Relaxed point defects in Ca4Li4Sb3As (Pmn21)

Each is one defect in a periodic cell, named by the atoms that it adds and removes. Nearby atoms may have rearranged, and its site needn't be the most stable one. Unless it was free, the lattice is the bulk crystal's, which may come from another functional.

One interstitial As atom (As5Ca16Li16Sb12, charge +1), loosely relaxed in r2SCAN+rVV10:
49
Lattice="0 -8.1702 -7.5204 0 8.1702 -7.5204 9.0904 0 -7.5204" pbc="T T T"
Li 9.038 2.631 -19.873
Li 6.874 1.51 -17.61
As 9.076 -5.283 -17.046
Sb 6.782 -1.256 -16.81
Li 9.035 -2.718 -16.215
Ca 9.081 -7.692 -15.155
Ca 4.513 0.692 -15.16
Ca 6.683 -4.411 -14.992
Ca 6.86 3.777 -14.997
As 4.571 -2.107 -14.915
Li 2.354 -1.361 -13.768
Li 6.756 6.695 -13.839
Li 6.748 -1.365 -13.712
Sb 9.026 -2.833 -13.331
As 4.54 5.333 -13.22
Sb 6.817 -6.934 -13.004
Sb 2.25 1.31 -13.009
Sb 6.824 1.317 -13.022
As 4.594 -3.02 -12.699
Li 4.542 2.777 -12.509
Li 4.557 -5.541 -12.356
Ca 0.034 -0.367 -11.379
Ca 9.045 -0.361 -11.394
Ca 4.525 7.792 -11.446
Ca 4.54 -0.326 -11.291
Ca 2.162 4.363 -11.315
Ca 6.905 4.361 -11.305
Ca 2.171 -3.736 -11.129
Ca 6.933 -3.743 -11.108
Li 2.183 -6.651 -10.119
Li 2.136 1.479 -10.071
Li 6.935 1.479 -10.074
Li 4.508 5.33 -9.666
Sb 4.543 -5.207 -9.557
Sb 4.539 2.701 -9.632
As 0.003 2.875 -9.527
Sb 2.248 6.926 -9.357
Sb 2.226 -1.237 -9.207
Sb 6.843 -1.228 -9.212
Li 0.027 5.466 -8.712
Li 4.535 -2.593 -8.532
Ca 4.542 0.385 -7.579
Ca 0.009 0.481 -7.624
Ca 2.209 -4.392 -7.489
Ca 2.376 3.768 -7.513
Li 2.336 -1.472 -6.311
Sb 0.061 5.347 -5.811
Sb 2.269 1.274 -5.496
Li 0.044 2.644 -4.842

One interstitial As atom (As5Ca16Li16Sb12, charge +3), loosely relaxed in r2SCAN+rVV10:
49
Lattice="0 -8.1702 -7.5204 0 8.1702 -7.5204 9.0904 0 -7.5204" pbc="T T T"
Li 9.079 2.649 -19.894
Ca 9.03 -0.293 -18.87
Li 6.822 1.463 -17.681
As 9.024 2.824 -17.11
Sb 6.812 -1.312 -16.836
Li 9.056 5.393 -16.429
Li 4.55 -2.69 -16.163
Ca 8.928 0.438 -15.233
Ca 8.927 -7.983 -15.022
Ca 6.771 -4.35 -14.963
Ca 4.7 0.209 -15.032
Ca 6.89 3.799 -15.02
Li 2.362 -1.441 -14.043
Li 6.832 -1.464 -13.802
Li 6.645 6.675 -13.816
Sb 9.088 -2.864 -13.355
As 4.591 -2.741 -13.364
As 4.538 5.266 -13.347
Sb 9.086 5.401 -13.343
Sb 2.262 1.219 -13.127
Sb 6.734 -6.859 -13.011
Sb 6.874 1.317 -13.029
Li 4.45 -5.337 -12.701
Li 4.545 2.722 -12.619
Ca 2.462 -2.983 -11.404
Ca 4.613 -0.252 -11.384
Ca 4.468 7.724 -11.392
Ca 6.783 -3.717 -11.319
Ca 2.301 4.407 -11.302
Ca 6.716 4.468 -11.344
As 2.172 -5.722 -11.031
Li 6.932 1.44 -10.169
Li 2.166 1.525 -10.12
Sb 4.592 2.844 -9.61
As 0.139 -5.555 -9.539
Sb 4.437 -5.373 -9.538
Sb 6.802 -1.31 -9.297
Sb 2.27 6.765 -9.288
Sb 2.265 -1.067 -9.12
Li 2.225 -7 -8.857
Li 0.034 -2.704 -8.79
Li 4.504 -2.594 -8.53
Ca 4.686 0.419 -7.684
Ca 2.204 3.778 -7.592
Ca 2.253 -4.354 -7.401
Li 2.377 -1.567 -6.321
Sb 2.251 1.068 -5.767
Li 0.033 2.782 -4.991
Ca 0.083 -0.352 -3.82

One interstitial As atom (As5Ca16Li16Sb12, charge -1), loosely relaxed in r2SCAN+rVV10:
49
Lattice="0 -8.1702 -7.5204 0 8.1702 -7.5204 9.0904 0 -7.5204" pbc="T T T"
Li 8.972 2.639 -19.759
Li 6.884 1.477 -17.7
As 9.067 2.802 -17.07
Sb 6.809 -1.325 -16.801
Li 9.081 5.409 -16.361
Li 4.555 -2.766 -15.926
Ca 9.081 0.371 -15.177
Ca 7.017 -4.652 -15.132
Ca 4.543 0.387 -15.114
Ca 6.905 3.699 -15.09
Li 6.786 -1.404 -13.924
Li 2.228 -1.337 -13.946
Li 6.768 6.597 -13.916
As 4.609 -4.125 -13.695
Sb 9.025 -2.906 -13.358
As 4.542 5.255 -13.356
As 4.458 -1.876 -13.099
Sb 6.858 -7.107 -13.019
Sb 2.187 1.343 -13.034
Sb 6.9 1.35 -13.048
Li 4.554 2.744 -12.667
Li 4.533 -5.96 -12.169
Ca 6.499 -3.587 -11.463
Ca 2.587 -3.575 -11.447
Ca 0.019 -0.477 -11.397
Ca 9.071 -0.474 -11.406
Ca 4.542 7.497 -11.413
Ca 2.283 4.368 -11.316
Ca 6.805 4.37 -11.322
Ca 4.554 -0.025 -11.172
Li 2.21 -6.702 -10.189
Li 6.994 1.476 -10.163
Li 2.098 1.474 -10.137
Sb 4.552 2.797 -9.701
As 0.047 -5.373 -9.573
Sb 4.545 -5.307 -9.533
Sb 2.272 -1.258 -9.259
Sb 6.827 -1.274 -9.258
Sb 2.28 6.848 -9.287
Li 0.013 -2.755 -8.844
Li 4.542 -2.632 -8.521
Ca 0.008 -7.783 -7.667
Ca 2.193 -4.471 -7.558
Ca 4.548 0.409 -7.58
Ca 2.124 3.546 -7.581
Li 2.334 -1.575 -6.401
Sb 0.063 5.253 -5.824
Sb 2.238 1.046 -5.502
Li 0.125 2.634 -4.736

One interstitial As atom (As5Ca16Li16Sb12, charge -3), loosely relaxed in r2SCAN+rVV10:
49
Lattice="0 -8.1702 -7.5204 0 8.1702 -7.5204 9.0904 0 -7.5204" pbc="T T T"
Li 8.909 2.655 -19.722
Ca 9.086 -0.49 -18.893
Li 6.86 1.494 -17.674
As 9.083 -5.388 -17.05
As 9.026 2.82 -17.035
Sb 6.788 -1.312 -16.785
Li 9.052 -2.761 -16.312
Li 9.064 5.424 -16.301
Li 4.52 -2.671 -15.763
Ca 9.054 -7.767 -15.127
Ca 6.924 -4.676 -15.068
Ca 9.05 0.39 -15.141
Ca 4.516 0.431 -15.036
Ca 6.858 3.725 -15.049
Li 6.79 -1.362 -13.925
Li 2.224 -1.335 -13.916
Li 6.72 6.613 -13.865
As 4.516 -4.238 -13.709
Sb 8.99 -2.864 -13.328
As 4.501 5.259 -13.324
As 4.509 -1.734 -13.1
Sb 6.848 -7.123 -12.953
Sb 2.122 1.384 -13.004
Sb 6.878 1.384 -13.016
Li 4.51 2.752 -12.642
Li 4.516 -5.995 -12.144
Ca 2.63 -3.533 -11.49
Ca 6.399 -3.537 -11.492
Ca 9.028 -0.46 -11.356
Ca 4.515 7.486 -11.366
Ca 2.249 4.373 -11.285
Ca 6.758 4.369 -11.274
Ca 4.489 0.012 -11.127
Li 2.179 -6.684 -10.15
Li 2.052 1.482 -10.104
Li 6.944 1.473 -10.111
Sb 4.509 2.825 -9.683
Sb 4.516 -5.279 -9.507
Sb 2.246 6.874 -9.251
Sb 2.227 -1.263 -9.227
Sb 6.788 -1.257 -9.217
Li 4.502 -2.597 -8.48
Ca 2.112 3.478 -7.558
Ca 2.156 -4.461 -7.521
Ca 4.51 0.499 -7.53
Li 2.303 -1.558 -6.372
Sb 0.031 5.251 -5.796
Sb 2.187 1.033 -5.457
Li 0.092 2.651 -4.685

One interstitial As atom (As5Ca16Li16Sb12, charge -2, atomic moments summing to 0.3 μB), relaxed in r2SCAN+rVV10:
49
Lattice="0 -8.1702 -7.5204 0 8.1702 -7.5204 9.0904 0 -7.5204" pbc="T T T"
Li 8.926 2.653 -19.727
Ca 9.081 -0.474 -18.888
Li 6.856 1.492 -17.667
As 9.029 2.822 -17.037
Sb 6.777 -1.309 -16.771
Li 9.056 -2.753 -16.318
Li 9.051 5.426 -16.313
Li 4.518 -2.7 -15.82
Ca 9.055 -7.762 -15.135
Ca 6.945 -4.665 -15.079
Ca 4.512 0.421 -15.053
Ca 9.049 0.389 -15.141
Ca 6.862 3.72 -15.048
Li 6.775 -1.377 -13.909
Li 2.21 -1.329 -13.911
Li 6.725 6.613 -13.873
As 4.537 -4.173 -13.681
Sb 8.989 -2.876 -13.323
As 4.504 5.266 -13.323
As 4.475 -1.803 -13.088
Sb 6.837 -7.111 -12.963
Sb 2.139 1.372 -13.005
Sb 6.871 1.37 -13.013
Li 4.516 2.757 -12.635
Li 4.51 -5.972 -12.137
Ca 2.589 -3.554 -11.452
Ca 6.435 -3.563 -11.459
Ca 9.03 -0.458 -11.364
Ca 4.511 7.502 -11.372
Ca 2.25 4.378 -11.286
Ca 6.763 4.377 -11.278
Ca 4.502 -0.002 -11.133
Li 2.175 -6.687 -10.149
Li 2.059 1.487 -10.108
Li 6.949 1.482 -10.118
Sb 4.513 2.819 -9.673
As 0.001 -5.371 -9.534
Sb 4.512 -5.286 -9.503
Sb 2.229 -1.254 -9.226
Sb 6.788 -1.258 -9.221
Sb 2.242 6.867 -9.248
Li 4.503 -2.607 -8.488
Ca 2.099 3.52 -7.551
Ca 2.155 -4.46 -7.518
Ca 4.517 0.464 -7.541
Li 2.302 -1.557 -6.37
Sb 0.03 5.259 -5.794
Sb 2.197 1.049 -5.462
Li 0.089 2.648 -4.694

One interstitial Sb atom (As4Ca16Li16Sb13, charge +1), loosely relaxed in r2SCAN+rVV10:
49
Lattice="0 -8.1702 -7.5204 0 8.1702 -7.5204 9.0904 0 -7.5204" pbc="T T T"
Li 9.066 2.649 -19.911
Li 6.78 1.4 -17.601
Sb 6.833 -1.321 -16.729
Li 4.559 -2.651 -16.025
Ca 4.559 0.359 -15.069
Ca 6.852 -4.511 -15.025
Ca 6.778 3.724 -14.912
Li 6.685 -1.555 -13.855
Li 2.317 -1.467 -13.836
Li 6.761 6.688 -13.818
As 4.463 -2.852 -13.315
As 4.614 5.272 -13.263
Sb 6.8 -6.922 -12.965
Sb 6.845 1.174 -12.992
Sb 2.276 1.25 -12.956
Li 4.485 -5.549 -12.538
Li 4.597 2.646 -12.487
Ca 4.549 -0.435 -11.355
Ca 0.005 -0.389 -11.324
Ca 4.551 7.722 -11.346
Ca 2.292 -3.772 -11.22
Ca 6.268 -3.66 -11.236
Ca 6.791 4.41 -11.23
Ca 2.618 4.506 -11.227
As 8.937 -3.339 -10.957
Li 2.175 -6.728 -10.098
Li 2.353 1.382 -10.101
Li 6.923 1.452 -10.104
As 0.014 -5.383 -9.536
Sb 4.496 -5.386 -9.496
Sb 0.06 2.659 -9.452
Sb 4.597 2.819 -9.514
Sb 2.288 -1.315 -9.219
Sb 6.76 -1.217 -9.154
Sb 2.342 6.968 -9.173
Li 0.007 -2.844 -9.023
Li 0.032 5.637 -8.515
Li 4.537 -2.658 -8.449
Ca 0 -7.696 -7.596
Ca 4.547 0.394 -7.57
Ca 2.269 -4.537 -7.505
Ca 0.013 0.2 -7.503
Ca 2.343 3.74 -7.388
Li 2.48 -1.55 -6.34
Sb 0.058 -2.879 -6.051
Sb 0.002 5.278 -5.726
Sb 2.258 1.184 -5.478
Li 0.007 2.574 -4.748
Ca 0.024 -0.471 -3.754

One interstitial Sb atom (As4Ca16Li16Sb13, charge +3), loosely relaxed in r2SCAN+rVV10:
49
Lattice="0 -8.1702 -7.5204 0 8.1702 -7.5204 9.0904 0 -7.5204" pbc="T T T"
Li 9.023 2.63 -19.889
Li 6.878 1.549 -17.587
As 9.057 2.843 -17.043
Sb 6.729 -1.243 -16.796
Li 9.064 -2.693 -16.222
Sb 4.526 -2.588 -15.271
Ca 6.991 -4.597 -15.056
Ca 9.061 0.419 -15.086
Ca 4.546 0.678 -15.08
Ca 6.831 3.798 -14.966
Li 6.733 6.712 -13.766
Li 2.371 -1.401 -13.614
Li 6.713 -1.403 -13.65
Sb 9.029 -2.812 -13.324
As 4.543 5.379 -13.119
Sb 6.81 -6.901 -12.973
Sb 2.266 1.325 -12.988
Sb 6.811 1.331 -12.986
As 4.532 -2.724 -12.697
Li 4.541 -5.365 -12.482
Li 4.543 2.837 -12.495
Ca 0.046 -0.333 -11.359
Ca 9.037 -0.343 -11.377
Ca 4.534 7.996 -11.425
Ca 2.07 4.295 -11.29
Ca 7.023 4.308 -11.279
Ca 4.538 -0.2 -11.211
Ca 2.165 -3.72 -11.124
Ca 6.906 -3.712 -11.122
Li 4.548 5.349 -10.458
Li 2.186 -6.62 -10.062
Li 6.951 1.461 -10.051
Li 2.127 1.462 -10.039
Sb 4.538 -5.232 -9.564
Sb 4.545 2.731 -9.609
As 0.024 -5.312 -9.513
Sb 2.338 6.907 -9.258
Sb 2.228 -1.232 -9.181
Sb 6.856 -1.21 -9.187
Li 0.003 5.473 -8.702
Li 4.541 -2.585 -8.597
Ca 0.017 -7.751 -7.572
Ca 2.236 -4.37 -7.462
Ca 4.539 0.391 -7.549
Ca 2.075 3.568 -7.535
Li 2.356 -1.466 -6.251
Sb 0.045 5.369 -5.804
Sb 2.257 1.267 -5.452
Li 0.055 2.63 -4.845

One interstitial Sb atom (As4Ca16Li16Sb13, charge -1), loosely relaxed in r2SCAN+rVV10:
49
Lattice="0 -8.1702 -7.5204 0 8.1702 -7.5204 9.0904 0 -7.5204" pbc="T T T"
Li 8.982 2.705 -19.734
Li 6.897 1.551 -17.645
As 9.075 2.931 -17.032
Sb 6.827 -1.226 -16.787
Li 9.077 5.515 -16.291
Li 4.564 -2.635 -15.972
Ca 9.047 -7.642 -15.186
Ca 4.534 0.512 -15.152
Ca 7.042 -4.514 -15.139
Ca 6.892 3.795 -15.053
Li 2.048 -1.212 -14.022
Li 6.853 -1.284 -13.932
Li 6.746 6.686 -13.902
As 4.738 -4.331 -13.589
Sb 9.033 -2.827 -13.329
As 4.525 5.326 -13.335
Sb 4.351 -1.874 -13.167
Sb 6.87 -7.048 -12.961
Sb 2.183 1.405 -13.02
Sb 6.88 1.421 -13.03
Li 4.54 2.827 -12.652
Li 4.509 -5.99 -11.975
Ca 6.553 -3.58 -11.386
Ca 0.039 -0.413 -11.38
Ca 9.038 -0.399 -11.386
Ca 4.539 7.529 -11.404
Ca 2.493 -3.589 -11.339
Ca 2.255 4.465 -11.281
Ca 6.8 4.47 -11.314
Ca 4.557 0.077 -11.12
Li 6.996 1.592 -10.152
Li 2.201 -6.636 -10.141
Li 2.089 1.587 -10.104
Sb 4.549 2.941 -9.716
As 0.063 -5.252 -9.564
Sb 4.544 -5.189 -9.462
Sb 2.248 6.963 -9.297
Sb 6.815 -1.157 -9.228
Sb 2.275 -1.142 -9.219
Li 0.034 -2.637 -8.8
Li 4.538 -2.496 -8.487
Ca 0.016 0.51 -7.64
Ca 2.208 -4.368 -7.508
Ca 4.545 0.624 -7.525
Ca 2.205 3.7 -7.494
Li 2.338 -1.471 -6.377
Sb 0.037 5.313 -5.793
Sb 2.211 1.126 -5.449
Li 0.092 2.702 -4.729

One interstitial Sb atom (As4Ca16Li16Sb13, charge -3), loosely relaxed in r2SCAN+rVV10:
49
Lattice="0 -8.1702 -7.5204 0 8.1702 -7.5204 9.0904 0 -7.5204" pbc="T T T"
Li 8.904 2.658 -19.738
Li 6.843 1.484 -17.673
As 8.972 2.83 -17.066
Sb 6.79 -1.312 -16.789
Li 9.079 -2.744 -16.338
Li 9.042 5.443 -16.309
Li 4.516 -2.727 -16.016
Ca 9.078 -7.784 -15.111
Ca 7.059 -4.69 -15.11
Ca 9.024 0.363 -15.122
Ca 4.506 0.419 -15.012
Ca 6.848 3.723 -15.031
Li 2.252 -1.467 -13.962
Li 6.744 -1.454 -13.939
Li 6.713 6.615 -13.865
Sb 4.513 -4.218 -13.753
Sb 9.004 -2.845 -13.335
As 4.502 5.249 -13.329
Sb 6.85 -7.125 -12.951
As 4.495 -1.666 -12.989
Sb 2.118 1.388 -12.996
Sb 6.879 1.377 -13.007
Li 4.504 2.743 -12.652
Li 4.515 -6.032 -12.037
Ca 2.57 -3.507 -11.397
Ca 6.467 -3.521 -11.402
Ca 0.002 -0.49 -11.382
Ca 9.027 -0.453 -11.356
Ca 4.514 7.466 -11.385
Ca 2.247 4.378 -11.31
Ca 6.75 4.375 -11.3
Ca 4.493 0.06 -11.054
Li 2.201 -6.691 -10.149
Li 2.018 1.502 -10.122
Li 6.974 1.496 -10.118
Sb 4.509 2.857 -9.703
As 0.044 -5.386 -9.552
Sb 4.514 -5.268 -9.467
Sb 2.245 6.872 -9.261
Sb 2.223 -1.224 -9.197
Sb 6.794 -1.222 -9.189
Li 4.503 -2.572 -8.47
Ca 1.976 3.443 -7.597
Ca 2.167 -4.456 -7.5
Ca 4.51 0.535 -7.52
Li 2.317 -1.55 -6.371
Sb 0.014 5.245 -5.793
Sb 2.194 1.025 -5.455
Li 0.099 2.645 -4.695

One interstitial Sb atom (As4Ca16Li16Sb13, charge +2, atomic moments summing to 0.5 μB), relaxed in r2SCAN+rVV10:
49
Lattice="0 -8.1702 -7.5204 0 8.1702 -7.5204 9.0904 0 -7.5204" pbc="T T T"
Li 9.02 2.631 -19.91
Li 6.88 1.538 -17.596
As 9.087 -5.306 -17.034
As 9.082 2.858 -17.042
Sb 6.77 -1.23 -16.84
Li 9.04 -2.703 -16.221
Ca 6.83 -4.526 -15.061
Sb 4.545 -2.286 -15.147
Ca 9.081 0.445 -15.118
Ca 4.535 0.734 -15.085
Ca 6.859 3.8 -14.984
Li 6.741 6.703 -13.781
Li 2.384 -1.386 -13.595
Li 6.719 -1.38 -13.605
Sb 9.015 -2.819 -13.337
As 4.542 5.352 -13.112
Sb 6.812 -6.913 -12.987
Sb 2.253 1.321 -13.003
Sb 6.827 1.329 -13.005
As 4.548 -2.869 -12.609
Li 4.545 2.805 -12.471
Li 4.547 -5.437 -12.423
Ca 0.042 -0.342 -11.371
Ca 9.037 -0.344 -11.385
Ca 4.531 7.923 -11.443
Ca 2.083 4.301 -11.318
Ca 6.997 4.314 -11.304
Ca 4.539 -0.251 -11.235
Ca 2.151 -3.732 -11.123
Ca 6.93 -3.729 -11.115
Li 4.528 5.294 -10.232
Li 2.181 -6.636 -10.083
Li 2.134 1.456 -10.052
Li 6.935 1.456 -10.059
Sb 4.538 -5.205 -9.571
Sb 4.537 2.673 -9.632
Sb 2.285 6.913 -9.344
Sb 2.222 -1.241 -9.182
Sb 6.854 -1.229 -9.187
Li 0.021 5.463 -8.712
Li 4.536 -2.587 -8.573
Ca 0.009 -7.737 -7.599
Ca 4.54 0.382 -7.556
Ca 2.241 3.656 -7.555
Ca 2.205 -4.371 -7.473
Li 2.348 -1.471 -6.259
Sb 0.062 5.362 -5.815
Sb 2.262 1.272 -5.475
Li 0.062 2.639 -4.871

One interstitial Sb atom (As4Ca16Li16Sb13, charge -2, atomic moments summing to 0.3 μB), loosely relaxed in r2SCAN+rVV10:
49
Lattice="0 -8.1702 -7.5204 0 8.1702 -7.5204 9.0904 0 -7.5204" pbc="T T T"
Li 8.916 2.654 -19.739
Ca 9.085 -0.478 -18.895
Li 6.838 1.481 -17.667
As 8.977 2.83 -17.065
Sb 6.782 -1.314 -16.778
Li 9.082 -2.735 -16.338
Li 9.026 5.446 -16.322
Li 4.513 -2.746 -16.036
Ca 9.078 -7.779 -15.12
Ca 7.069 -4.684 -15.122
Ca 9.025 0.363 -15.114
Ca 4.51 0.405 -15.029
Ca 6.853 3.715 -15.028
Li 6.734 -1.462 -13.92
Li 2.24 -1.419 -13.939
Li 6.721 6.615 -13.874
Sb 4.53 -4.179 -13.729
Sb 9 -2.867 -13.331
As 4.504 5.256 -13.327
Sb 6.842 -7.122 -12.959
As 4.468 -1.716 -12.973
Sb 2.131 1.378 -12.994
Sb 6.878 1.37 -13.007
Li 4.514 2.75 -12.651
Li 4.513 -6.024 -12.029
Ca 2.541 -3.535 -11.379
Ca 6.488 -3.544 -11.384
Ca 9.031 -0.453 -11.369
Ca 4.508 7.477 -11.387
Ca 2.244 4.38 -11.31
Ca 6.763 4.377 -11.306
Ca 4.505 0.055 -11.067
Li 2.194 -6.696 -10.147
Li 2.026 1.504 -10.123
Li 6.978 1.5 -10.132
Sb 4.511 2.845 -9.706
As 0.048 -5.367 -9.555
Sb 4.51 -5.279 -9.461
Sb 2.24 6.864 -9.256
Sb 2.229 -1.216 -9.203
Sb 6.79 -1.22 -9.198
Li 4.504 -2.581 -8.477
Ca 1.965 3.488 -7.602
Ca 2.165 -4.455 -7.502
Ca 4.518 0.513 -7.52
Li 2.312 -1.551 -6.369
Sb 0.018 5.259 -5.793
Sb 2.198 1.035 -5.457
Li 0.099 2.647 -4.703

One interstitial Ca atom (As4Ca17Li16Sb12, charge +2), loosely relaxed in r2SCAN+rVV10:
49
Lattice="0 -8.1702 -7.5204 0 8.1702 -7.5204 9.0904 0 -7.5204" pbc="T T T"
Li 6.927 1.398 -17.55
Sb 6.804 -1.337 -16.74
Li 4.441 -2.649 -16.185
Ca 4.56 0.33 -15.124
Ca 6.426 -4.255 -15.007
Ca 6.889 3.651 -14.994
Li 2.435 -1.597 -13.804
Li 6.737 -1.478 -13.801
Li 6.681 6.575 -13.815
As 4.52 -2.895 -13.263
As 4.59 5.281 -13.265
Sb 6.85 -6.963 -13.028
Sb 2.262 1.205 -13.026
Sb 6.817 1.201 -12.993
Li 4.524 -5.527 -12.492
Li 4.59 2.653 -12.5
Li 0.016 2.524 -11.749
Ca 4.549 -0.45 -11.368
Ca 4.555 7.717 -11.367
Ca 6.709 -3.779 -11.29
Ca 0.005 -0.531 -11.302
Ca 2.403 4.399 -11.289
Ca 2.302 -3.806 -11.234
Ca 6.811 4.364 -11.23
Li 2.173 -6.739 -9.99
Li 2.169 1.4 -10.03
Li 6.926 1.43 -9.99
As 0.008 -5.316 -9.657
Sb 4.599 -5.408 -9.589
Sb 4.507 2.766 -9.591
As 0.006 2.706 -9.364
Sb 6.833 -1.346 -9.3
Sb 2.277 6.822 -9.307
Sb 2.302 -1.335 -9.228
Li 0.004 5.216 -9.075
Li 0.002 -2.812 -8.723
Li 4.659 -2.653 -8.687
Ca 0.015 0.331 -7.57
Ca 4.548 0.327 -7.607
Ca 0.012 7.835 -7.566
Ca 2.678 -4.246 -7.496
Ca 2.214 3.65 -7.472
Ca 0.013 -5.6 -6.937
Li 2.381 -1.477 -6.281
Sb 0.007 -2.907 -5.755
Sb 0.011 5.238 -5.781
Sb 2.293 1.2 -5.474
Li 0.013 2.592 -4.813
Ca 0.01 -0.388 -3.834

One interstitial Ca atom (As4Ca17Li16Sb12, charge +1, atomic moments summing to 0.3 μB), loosely relaxed in r2SCAN+rVV10:
49
Lattice="0 -8.1702 -7.5204 0 8.1702 -7.5204 9.0904 0 -7.5204" pbc="T T T"
Li 9.089 2.523 -19.278
Ca 9.087 -0.52 -18.825
Li 6.924 1.4 -17.547
Sb 6.81 -1.333 -16.739
Li 4.462 -2.658 -16.191
Ca 4.545 0.333 -15.138
Ca 6.451 -4.268 -14.978
Ca 6.869 3.654 -15.011
Li 2.418 -1.597 -13.813
Li 6.731 -1.474 -13.796
Li 6.67 6.561 -13.817
As 4.508 -2.884 -13.263
As 4.591 5.264 -13.268
Sb 6.841 -6.97 -13.016
Sb 2.259 1.192 -13.011
Sb 6.811 1.202 -12.997
Li 4.528 -5.515 -12.495
Li 4.577 2.643 -12.5
Ca 4.551 -0.454 -11.354
Ca 4.569 7.729 -11.385
Ca 6.735 -3.797 -11.324
Ca 2.393 4.395 -11.3
Ca 2.305 -3.807 -11.22
Ca 6.793 4.372 -11.218
Li 2.167 -6.744 -9.985
Li 2.177 1.4 -10.023
Li 6.937 1.425 -9.981
As 0.004 -5.311 -9.664
Sb 4.59 -5.412 -9.581
Sb 4.516 2.764 -9.588
As 0.01 2.702 -9.366
Sb 6.831 -1.362 -9.303
Sb 2.286 6.813 -9.306
Sb 2.304 -1.337 -9.235
Li 0.004 5.218 -9.059
Li 0.009 -2.813 -8.719
Li 4.652 -2.665 -8.691
Ca 0.023 0.313 -7.57
Ca 4.575 0.328 -7.604
Ca 0 7.885 -7.579
Ca 2.653 -4.257 -7.49
Ca 2.23 3.645 -7.489
Ca 0.009 -5.575 -6.928
Li 2.408 -1.459 -6.274
Sb 0.026 -2.855 -5.751
Sb 0.004 5.233 -5.785
Sb 2.296 1.216 -5.476
Li 0.004 2.587 -4.808
Ca 0.012 -0.408 -3.832

As in place of one Li atom (As5Ca16Li15Sb12, charge -2), loosely relaxed in r2SCAN+rVV10:
48
Lattice="0 -8.1702 -7.5204 0 8.1702 -7.5204 9.0904 0 -7.5204" pbc="T T T"
Ca 9.02 -0.389 -18.957
Li 6.942 1.52 -17.66
As 9.007 -5.271 -17.042
Sb 6.775 -1.218 -16.791
Li 9.052 -2.726 -16.311
Li 9.047 5.475 -16.34
Li 4.504 -2.574 -16.022
Ca 9.011 -7.735 -15.139
Ca 4.507 0.51 -15.109
Ca 6.999 3.54 -15.101
Ca 6.83 -4.436 -15.011
Li 2.313 -1.467 -13.869
Li 6.682 -1.504 -13.906
Li 6.438 6.558 -13.842
As 4.893 4.424 -13.454
Sb 9.005 5.355 -13.36
Sb 8.998 -2.87 -13.323
As 4.493 -2.839 -13.342
Sb 2.205 1.24 -13.067
Sb 6.788 -6.845 -13.037
Sb 6.835 1.143 -13.005
Li 4.514 -5.352 -12.607
Li 0.02 2.71 -12.277
Li 8.998 2.685 -12.277
Li 4.511 2.386 -12.245
Ca 4.496 -0.552 -11.429
Ca 2.483 4.672 -11.398
Ca 2.236 -3.734 -11.306
Ca 6.744 -3.716 -11.287
Ca 6.776 4.427 -11.216
Ca 4.482 8.095 -11.248
Li 2.155 1.545 -10.211
Li 6.846 1.467 -10.109
Li 2.072 -6.588 -10.023
Sb 4.524 -5.3 -9.641
As 0.012 2.847 -9.554
Sb 2.216 -1.263 -9.455
Sb 4.503 2.916 -9.519
Sb 6.759 -1.243 -9.264
Sb 2.232 6.98 -9.211
Li 4.561 -2.623 -8.415
Ca 0.118 0.273 -7.578
Ca 4.358 0.448 -7.609
Ca 2.153 3.769 -7.526
Ca 2.306 -4.211 -7.394
As 3.617 -1.692 -5.835
Sb 2.171 1.468 -5.452
Ca 0.04 -0.422 -3.889

As in place of one Li atom (As5Ca16Li15Sb12, charge -4), loosely relaxed in r2SCAN+rVV10:
48
Lattice="0 -8.1702 -7.5204 0 8.1702 -7.5204 9.0904 0 -7.5204" pbc="T T T"
Li 9.039 2.616 -19.749
Ca 9.047 -0.381 -18.934
Li 6.861 1.476 -17.637
As 9.022 -5.277 -17.033
As 9.068 2.809 -17.027
Sb 6.794 -1.228 -16.79
Li 9.035 -2.762 -16.285
Li 9.038 5.441 -16.343
Li 4.543 -2.629 -16.054
Ca 9.066 -7.723 -15.169
Ca 4.542 0.437 -15.157
Ca 6.774 -4.541 -15.008
Ca 6.928 3.568 -14.964
Li 6.696 -1.576 -13.931
Li 6.667 6.618 -13.92
Li 2.361 -1.44 -13.811
Sb 9.058 5.4 -13.361
Sb 8.825 -3.104 -13.316
As 4.511 -2.833 -13.329
As 4.99 4.824 -13.271
Sb 2.264 1.308 -13.069
Sb 6.736 -6.979 -13.047
Sb 6.902 1.059 -13.041
Li 4.582 -5.381 -12.49
Li 4.692 2.542 -12.419
Li 8.996 2.722 -12.243
Ca 2.431 4.637 -11.488
Ca 4.384 7.695 -11.518
Ca 4.552 -0.47 -11.437
Ca 2.283 -3.685 -11.306
Ca 6.737 -3.692 -11.221
Ca 6.822 4.459 -11.186
Li 6.923 1.442 -10.176
Li 2.15 1.569 -10.194
Li 2.138 -6.578 -10.044
Sb 4.542 -5.269 -9.539
Sb 2.25 -1.267 -9.522
Sb 4.514 2.843 -9.548
Sb 6.806 -1.207 -9.286
Sb 2.264 6.936 -9.191
Li 4.617 -2.616 -8.429
Ca 0.273 0.221 -7.486
Ca 4.198 0.365 -7.527
Ca 2.2 3.811 -7.52
Ca 2.337 -4.108 -7.327
As 2.507 -1.401 -5.919
Sb 2.219 1.742 -5.378
Ca 0.248 -0.51 -4.067
